Relaxed structures: P4/nmm BaHfN2(001) on Pm-3m KMgF3(110)

4 cells of BaHfN2(001) on 3 of KMgF3(110), with [110] along [1-10]; the film is strained by +1.6% and −4.2% in the plane and +1.9% along its normal. The learned potential PET-MAD placed the film on the substrate, for up to three pairs of terminations. DFT then relaxed up to 6 Å on each side of the interface, with the rest of the substrate held and the rest of the film rigid, and the same atoms of each slab alone.

The interface (24 Ba, 63 F, 24 Hf, 21 K, 21 Mg and 48 N atoms), relaxed in r2SCAN+rVV10:
201
Lattice="0 5.5861 0 -11.85 0 0 0 0 60.48" pbc="T T F"
F -9.875 4.186 7.795
F -5.925 4.186 7.795
F -1.975 4.186 7.795
K -7.899 5.454 8.796
K -3.949 5.454 8.796
K 0.001 5.454 8.796
F -7.9 2.564 8.979
F -3.95 2.564 8.979
F 0 2.564 8.979
Mg -9.874 2.843 9.089
Mg -5.924 2.843 9.089
Mg -1.974 2.843 9.089
F -9.876 1.271 10.271
F -5.926 1.271 10.271
F -1.976 1.271 10.271
F -9.877 4.09 10.536
F -5.927 4.09 10.536
F -1.977 4.09 10.536
F -7.9 0.011 11.817
F -3.949 0.011 11.817
F 0 0.011 11.817
K -7.9 2.759 11.845
K -3.95 2.759 11.845
K 0 2.759 11.845
Mg -9.874 5.579 11.804
Mg -5.924 5.579 11.804
Mg -1.974 5.579 11.804
F -9.875 1.397 13.221
F -5.925 1.397 13.221
F -1.975 1.397 13.221
F -9.875 4.19 13.221
F -5.925 4.19 13.221
F -1.975 4.19 13.221
K -7.9 0 14.618
K -3.95 0 14.618
K 0 0 14.618
Mg -9.875 2.793 14.618
F -7.9 2.793 14.618
Mg -5.925 2.793 14.618
F -3.95 2.793 14.618
Mg -1.975 2.793 14.618
F 0 2.793 14.618
F -9.875 1.397 16.014
F -5.925 1.397 16.014
F -1.975 1.397 16.014
F -9.875 4.19 16.014
F -5.925 4.19 16.014
F -1.975 4.19 16.014
Mg -9.875 0 17.411
F -7.9 0 17.411
Mg -5.925 0 17.411
F -3.95 0 17.411
Mg -1.975 0 17.411
F 0 0 17.411
K -7.9 2.793 17.411
K -3.95 2.793 17.411
K 0 2.793 17.411
F -9.875 1.397 18.807
F -5.925 1.397 18.807
F -1.975 1.397 18.807
F -9.875 4.19 18.807
F -5.925 4.19 18.807
F -1.975 4.19 18.807
K -7.9 0 20.204
K -3.95 0 20.204
K 0 0 20.204
Mg -9.875 2.793 20.204
F -7.9 2.793 20.204
Mg -5.925 2.793 20.204
F -3.95 2.793 20.204
Mg -1.975 2.793 20.204
F 0 2.793 20.204
F -9.862 4.226 21.571
F -5.938 4.226 21.57
F -1.976 4.221 21.593
F -9.873 1.437 21.658
F -5.927 1.437 21.656
F -1.976 1.431 21.678
K -7.902 2.788 22.919
Mg -9.916 0 23.012
F -7.902 0.035 23.04
F -3.936 0.009 23.002
F -0.016 0.008 22.996
K -3.897 2.774 23.016
K -0.053 2.773 23.017
Mg -5.888 5.585 23.008
Mg -1.975 0.002 23.117
F -1.977 4.043 24.323
F -9.882 4.09 24.278
F -5.92 4.092 24.276
F -9.973 1.245 24.579
F -5.834 1.245 24.572
F -1.975 1.331 24.671
F -7.902 2.513 25.612
Mg -9.84 2.829 25.697
Mg -5.964 2.826 25.691
K -7.9 5.446 25.696
Mg -1.977 2.917 25.902
F -11.797 2.669 26.088
F -4.006 2.666 26.068
K -4.166 5.552 26.408
K -11.635 5.561 26.465
F -1.981 4.509 26.945
F -9.621 4.098 27.056
F -6.179 4.088 27.053
Ba -10.855 2.755 29.327
Ba -4.99 2.753 29.327
Ba -7.921 5.336 29.297
Ba -2.006 5.43 29.476
N -10.935 5.566 29.644
N -4.941 5.568 29.649
N -7.94 2.558 29.683
N -2.017 2.592 29.657
Hf -7.936 2.64 31.642
Hf -2.01 2.664 31.625
Hf -10.897 5.5 31.622
Hf -4.973 5.5 31.625
N -9.42 4.074 32.313
N -6.453 4.074 32.314
N -3.491 4.085 32.324
N -0.53 4.085 32.323
N -9.423 1.278 32.433
N -6.45 1.278 32.434
N -3.49 1.288 32.411
N -0.531 1.287 32.408
Hf -10.901 2.691 33.103
Hf -4.972 2.691 33.104
Hf -7.936 5.458 33.104
Hf -2.011 5.471 33.109
N -10.899 2.681 35.086
N -4.974 2.681 35.086
N -7.936 5.474 35.086
N -2.011 5.474 35.086
Ba -7.936 2.682 35.336
Ba -2.011 2.682 35.336
Ba -10.899 5.475 35.336
Ba -4.974 5.475 35.336
Ba -10.9 2.682 37.898
Ba -4.975 2.682 37.898
Ba -7.937 5.475 37.898
Ba -2.012 5.475 37.898
N -7.938 2.68 38.148
N -2.013 2.68 38.148
N -10.9 5.473 38.148
N -4.975 5.473 38.148
Hf -7.938 2.68 40.136
Hf -2.013 2.68 40.136
Hf -10.9 5.473 40.136
Hf -4.975 5.473 40.136
N -9.419 1.284 40.874
N -6.456 1.284 40.874
N -3.494 1.284 40.874
N -0.531 1.284 40.874
N -9.418 4.077 40.874
N -6.456 4.077 40.874
N -3.493 4.077 40.874
N -0.531 4.077 40.874
Hf -10.9 2.681 41.613
Hf -4.975 2.681 41.613
Hf -7.938 5.474 41.613
Hf -2.013 5.474 41.613
N -10.899 2.681 43.601
N -4.974 2.681 43.601
N -7.936 5.474 43.601
N -2.011 5.474 43.601
Ba -7.936 2.682 43.851
Ba -2.011 2.682 43.851
Ba -10.899 5.475 43.851
Ba -4.974 5.475 43.851
Ba -10.9 2.682 46.413
Ba -4.975 2.682 46.413
Ba -7.937 5.475 46.413
Ba -2.012 5.475 46.413
N -7.938 2.68 46.663
N -2.013 2.68 46.663
N -10.9 5.473 46.663
N -4.975 5.473 46.663
Hf -7.937 2.678 48.649
Hf -2.012 2.678 48.649
Hf -10.899 5.471 48.649
Hf -4.974 5.471 48.649
N -9.417 1.28 49.382
N -6.454 1.281 49.38
N -3.492 1.28 49.382
N -0.529 1.281 49.38
N -9.416 4.074 49.38
N -6.454 4.073 49.382
N -3.491 4.074 49.38
N -0.529 4.073 49.382
Hf -10.899 2.677 50.128
Hf -4.974 2.677 50.128
Hf -7.936 5.47 50.128
Hf -2.011 5.47 50.128
N -10.902 2.668 52.1
N -4.977 2.668 52.1
N -7.94 5.461 52.1
N -2.015 5.461 52.1
Ba -7.93 2.679 52.503
Ba -2.005 2.679 52.503
Ba -10.893 5.472 52.503
Ba -4.968 5.472 52.503

The strained slab of P4/nmm BaHfN2(001) alone (24 Ba, 24 Hf and 48 N atoms), relaxed in r2SCAN+rVV10:
96
Lattice="0 5.5861 0 -11.85 0 0 0 0 38.4" pbc="T T F"
Ba -10.788 2.718 7.658
Ba -4.864 2.718 7.658
Ba -7.825 5.511 7.658
Ba -1.901 5.511 7.658
N -7.978 2.724 7.991
N -2.053 2.724 7.991
N -10.941 5.516 7.991
N -5.016 5.516 7.991
Hf -7.936 2.722 9.964
Hf -2.011 2.722 9.964
Hf -10.899 5.515 9.964
Hf -4.973 5.515 9.964
N -9.422 1.328 10.704
N -6.459 1.323 10.704
N -3.497 1.328 10.704
N -0.534 1.324 10.704
N -9.421 4.117 10.704
N -6.459 4.121 10.704
N -3.496 4.117 10.704
N -0.534 4.12 10.704
Hf -10.904 2.722 11.438
Hf -4.979 2.722 11.438
Hf -7.941 5.515 11.438
Hf -2.016 5.515 11.438
N -10.907 2.722 13.419
N -4.982 2.722 13.419
N -7.944 5.515 13.419
N -2.019 5.515 13.419
Ba -7.944 2.723 13.669
Ba -2.019 2.723 13.669
Ba -10.907 5.516 13.669
Ba -4.982 5.516 13.669
Ba -10.908 2.723 16.231
Ba -4.983 2.723 16.231
Ba -7.945 5.516 16.231
Ba -2.02 5.516 16.231
N -7.946 2.721 16.481
N -2.021 2.721 16.481
N -10.908 5.514 16.481
N -4.984 5.514 16.481
Hf -7.946 2.722 18.47
Hf -2.021 2.722 18.47
Hf -10.909 5.515 18.47
Hf -4.984 5.515 18.47
N -9.427 1.325 19.207
N -6.464 1.325 19.207
N -3.502 1.325 19.207
N -0.539 1.325 19.207
N -9.426 4.118 19.207
N -6.464 4.119 19.207
N -3.501 4.118 19.207
N -0.539 4.119 19.207
Hf -10.908 2.723 19.946
Hf -4.983 2.723 19.946
Hf -7.946 5.516 19.946
Hf -2.021 5.516 19.946
N -10.907 2.722 21.934
N -4.982 2.722 21.934
N -7.944 5.515 21.934
N -2.019 5.515 21.934
Ba -7.944 2.723 22.184
Ba -2.019 2.723 22.184
Ba -10.907 5.516 22.184
Ba -4.982 5.516 22.184
Ba -10.908 2.723 24.746
Ba -4.983 2.723 24.746
Ba -7.945 5.516 24.746
Ba -2.02 5.516 24.746
N -7.946 2.721 24.996
N -2.021 2.721 24.996
N -10.908 5.514 24.996
N -4.984 5.514 24.996
Hf -7.945 2.72 26.983
Hf -2.02 2.72 26.983
Hf -10.907 5.513 26.983
Hf -4.982 5.513 26.983
N -9.425 1.321 27.715
N -6.462 1.323 27.713
N -3.5 1.321 27.715
N -0.537 1.323 27.713
N -9.424 4.116 27.713
N -6.462 4.115 27.715
N -3.499 4.116 27.713
N -0.537 4.115 27.715
Hf -10.907 2.718 28.461
Hf -4.982 2.718 28.461
Hf -7.944 5.511 28.461
Hf -2.019 5.511 28.461
N -10.911 2.71 30.434
N -4.986 2.71 30.434
N -7.948 5.503 30.434
N -2.023 5.503 30.434
Ba -7.939 2.72 30.836
Ba -2.014 2.72 30.836
Ba -10.901 5.513 30.836
Ba -4.976 5.513 30.836
